Relaxed crystal structures

Na2CoS2 (Ibam), relaxed in r2SCAN:
{"group": "Ibam", "cell": {"a": 6.285, "b": 11.207, "c": 5.742}, "sites": [["Na", "8j", 0.1556, 0.3564, 0], ["Co", "4a", 0, 0, 0.25], ["S", "8j", 0.2079, 0.1096, 0]]}

Co3In2S2 (R-3m), relaxed in r2SCAN:
{"group": "R-3m", "cell": {"a": 5.302, "c": 13.696}, "sites": [["Co", "9d", 0.5, 0, 0.5], ["In", "3a", 0, 0, 0], ["In", "3b", 0, 0, 0.5], ["S", "6c", 0, 0, 0.2779]]}
